Relaxed structures: Fr2NbSeCl5

In Fr2NbSeCl5, a fraction x of the Cl atoms was replaced by I. Every composition used one cell of 9 atoms with 5 of these sites, and the atoms and the lattice relaxed.

Fr2NbSeICl4 (I4mm), relaxed in PBEsol (doubtful: two programs disagree under PBEsol):
{"group": "I4mm", "cell": {"a": 7.658, "c": 10.503}, "sites": [["Cl", "8c", 0.2193, 0.2193, 0.2484], ["Fr", "4b", 0, 0.5, 0.4958], ["I", "2a", 0, 0, 0.5114], ["Nb", "2a", 0, 0, 0.2188], ["Se", "2a", 0, 0, 0.9974]]}

Fr2NbSeI3Cl2 (Cm), relaxed in PBEsol:
{"group": "Cm", "cell": {"a": 11.186, "b": 10.81, "c": 7.897, "beta": 134.84}, "sites": [["Cl", "2a", 0.0273, 0.5, 0.5008], ["Cl", "2a", 0.041, 0.5, 0.0905], ["Fr", "4b", 0.2487, 0.2473, 0.9997], ["I", "2a", 0.4891, 0.5, 0.4934], ["I", "4b", 0.2479, 0.2418, 0.4972], ["Nb", "2a", 0.2587, 0.5, 0.5405], ["Se", "2a", 0.4778, 0.5, 0.9556]]}

Fr2NbSeI4Cl (I4mm), relaxed in PBEsol:
{"group": "I4mm", "cell": {"a": 7.929, "c": 11.21}, "sites": [["Cl", "2a", 0, 0, 0.4537], ["Fr", "4b", 0, 0.5, 0.0007], ["I", "8c", 0.2495, 0.2495, 0.2514], ["Nb", "2a", 0, 0, 0.2298], ["Se", "2a", 0, 0, 0.0225]]}

Fr2NbSeI5 (I4mm), relaxed in r2SCAN:
{"group": "I4mm", "cell": {"a": 8.183, "c": 11.885}, "sites": [["Fr", "4b", 0, 0.5, 0.4981], ["I", "2a", 0, 0, 0.48], ["I", "8c", 0.242, 0.242, 0.2475], ["Nb", "2a", 0, 0, 0.2206], ["Se", "2a", 0, 0, 0.0261]]}
